Relaxed crystal structures

CuCo2Se4 (Fd-3m), relaxed in r2SCAN+rVV10:
{"group": "Fd-3m", "origin": 2, "cell": {"a": 9.911}, "sites": [["Cu", "8a", 0.125, 0.125, 0.125], ["Co", "16d", 0.5, 0.5, 0.5], ["Se", "32e", 0.2617, 0.2617, 0.2617]]}

CoRh2Se4 (C2/m), relaxed in r2SCAN+rVV10:
{"group": "I2/m", "cell": {"a": 6.452, "b": 3.715, "c": 10.67, "beta": 89.93}, "sites": [["Co", "2a", 0, 0, 0], ["Rh", "4i", 0.9901, 0, 0.2558], ["Se", "4i", 0.335, 0, 0.3695], ["Se", "4i", 0.3298, 0, 0.8727]]}

Cu2CoSnSe4 (I-42m), relaxed in r2SCAN+rVV10:
{"group": "I-42m", "cell": {"a": 5.641, "c": 11.216}, "sites": [["Co", "2a", 0, 0, 0], ["Sn", "2b", 0, 0, 0.5], ["Cu", "4d", 0, 0.5, 0.25], ["Se", "8i", 0.2353, 0.2353, 0.1331]]}

CoPt3Se8 (P-3m1), relaxed in r2SCAN+rVV10:
{"group": "P-3m1", "cell": {"a": 7.376, "c": 5.064}, "sites": [["Co", "1a", 0, 0, 0], ["Pt", "3e", 0.5, 0, 0], ["Se", "6i", 0.1593, 0.8407, 0.2477], ["Se", "2d", "1/3", "2/3", 0.7426]]}

CoSn3Se8 (P-3m1), relaxed in r2SCAN+rVV10:
{"group": "P-3m1", "cell": {"a": 7.603, "c": 5.594}, "sites": [["Co", "1a", 0, 0, 0], ["Sn", "3e", 0.5, 0, 0], ["Se", "6i", 0.1502, 0.8498, 0.2498], ["Se", "2d", "1/3", "2/3", 0.7115]]}

CoPt2Hf3Se12 (P-31m), relaxed in r2SCAN+rVV10:
{"group": "P-31m", "cell": {"a": 6.404, "c": 11.375}, "sites": [["Co", "1a", 0, 0, 0], ["Pt", "2c", "1/3", "2/3", 0], ["Hf", "1b", 0, 0, 0.5], ["Hf", "2d", "1/3", "2/3", 0.5], ["Se", "6k", 0.3199, 0, 0.1095], ["Se", "6k", 0.3334, 0, 0.6391]]}

CoGe3Se8 (P-3m1), relaxed in r2SCAN+rVV10:
{"group": "P-3m1", "cell": {"a": 7.23, "c": 5.547}, "sites": [["Co", "1a", 0, 0, 0], ["Ge", "3e", 0.5, 0, 0], ["Se", "6i", 0.1571, 0.8429, 0.2439], ["Se", "2d", "1/3", "2/3", 0.7268]]}

CoPt2SnSe8 (C2/m), no spin, relaxed in r2SCAN+rVV10:
{"group": "C2/m", "cell": {"a": 12.883, "b": 7.482, "c": 5.254, "beta": 89.73}, "sites": [["Co", "2a", 0, 0, 0], ["Sn", "2b", 0, 0.5, 0], ["Pt", "4e", 0.25, 0.25, 0], ["Se", "4i", 0.1587, 0, 0.2356], ["Se", "4i", 0.1773, 0.5, 0.2629], ["Se", "8j", 0.9153, 0.2255, 0.2535]]}

CoPt3Sn2Se12 (P2/m), relaxed in r2SCAN+rVV10:
{"group": "P2/m", "cell": {"a": 6.448, "b": 11.288, "c": 5.465, "beta": 89.44}, "sites": [["Co", "1a", 0, 0, 0], ["Sn", "2i", 0, 0.3297, 0], ["Pt", "1e", 0.5, 0.5, 0], ["Pt", "2j", 0.5, 0.1632, 0], ["Se", "2m", 0.3189, 0, 0.2284], ["Se", "4o", 0.3527, 0.331, 0.2498], ["Se", "4o", 0.8284, 0.1483, 0.2466], ["Se", "2n", 0.8122, 0.5, 0.2733]]}

PtSnSe4 (C2/m), no spin, relaxed in r2SCAN+rVV10:
{"group": "I2/m", "cell": {"a": 6.518, "b": 3.768, "c": 11.837, "beta": 88.83}, "sites": [["Sn", "2a", 0, 0, 0], ["Pt", "2c", 0.5, 0.5, 0], ["Se", "4i", 0.3492, 0, 0.1179], ["Se", "4i", 0.8076, 0.5, 0.1255]]}

CoPt3Sn2Se12 (P2), relaxed in r2SCAN+rVV10:
{"group": "P2", "cell": {"a": 6.46, "b": 11.19, "c": 5.675, "beta": 89.87}, "sites": [["Co", "1a", 0, 0, 0], ["Sn", "1a", 0, 0.3304, 0], ["Pt", "1a", 0, 0.6687, 0], ["Pt", "1c", 0.5, 0.1649, 0], ["Pt", "1c", 0.5, 0.5001, 0], ["Sn", "1c", 0.5, 0.8366, 0], ["Se", "2e", 0.3078, 0.0112, 0.2364], ["Se", "2e", 0.3538, 0.3325, 0.2449], ["Se", "2e", 0.323, 0.6577, 0.2438], ["Se", "2e", 0.828, 0.1484, 0.2374], ["Se", "2e", 0.8235, 0.5101, 0.2448], ["Se", "2e", 0.8609, 0.841, 0.2364]]}

CoPt3Sn2Se12 (C2/m), no spin, relaxed in r2SCAN+rVV10:
{"group": "I2/m", "cell": {"a": 6.459, "b": 11.253, "c": 11.006, "beta": 89.65}, "sites": [["Co", "2a", 0, 0, 0], ["Sn", "4g", 0, 0.3296, 0], ["Pt", "2c", 0.5, 0.5, 0], ["Pt", "4h", 0.5, 0.1632, 0], ["Se", "4i", 0.3185, 0, 0.1138], ["Se", "8j", 0.3537, 0.332, 0.1266], ["Se", "8j", 0.8284, 0.1492, 0.1212], ["Se", "4i", 0.8138, 0.5, 0.1334]]}

CoPt4SnSe12 (C2/m), no spin, relaxed in r2SCAN+rVV10:
{"group": "I2/m", "cell": {"a": 6.44, "b": 11.142, "c": 10.746, "beta": 90.62}, "sites": [["Co", "2a", 0, 0, 0], ["Pt", "4g", 0, 0.3293, 0], ["Sn", "2c", 0.5, 0.5, 0], ["Pt", "4h", 0.5, 0.1629, 0], ["Se", "4i", 0.3191, 0, 0.1164], ["Se", "8j", 0.3269, 0.3224, 0.1279], ["Se", "8j", 0.8417, 0.1579, 0.1177], ["Se", "4i", 0.8577, 0.5, 0.13]]}

CoPt4SnSe12 (C2/m), relaxed in r2SCAN+rVV10:
{"group": "I2/m", "cell": {"a": 6.44, "b": 11.142, "c": 10.746, "beta": 90.62}, "sites": [["Co", "2a", 0, 0, 0], ["Pt", "4g", 0, 0.3293, 0], ["Sn", "2c", 0.5, 0.5, 0], ["Pt", "4h", 0.5, 0.1629, 0], ["Se", "4i", 0.3191, 0, 0.1164], ["Se", "8j", 0.3269, 0.3224, 0.1279], ["Se", "8j", 0.8417, 0.1579, 0.1177], ["Se", "4i", 0.8577, 0.5, 0.13]]}

CoPt4SnSe12 (C2/m), relaxed in r2SCAN:
{"group": "I2/m", "cell": {"a": 6.452, "b": 11.156, "c": 11.276, "beta": 90.97}, "sites": [["Co", "2a", 0, 0, 0], ["Pt", "4g", 0, 0.3293, 0], ["Sn", "2c", 0.5, 0.5, 0], ["Pt", "4h", 0.5, 0.1629, 0], ["Se", "4i", 0.3215, 0, 0.1113], ["Se", "8j", 0.3273, 0.3214, 0.1227], ["Se", "8j", 0.8428, 0.1581, 0.1119], ["Se", "4i", 0.8595, 0.5, 0.1239]]}
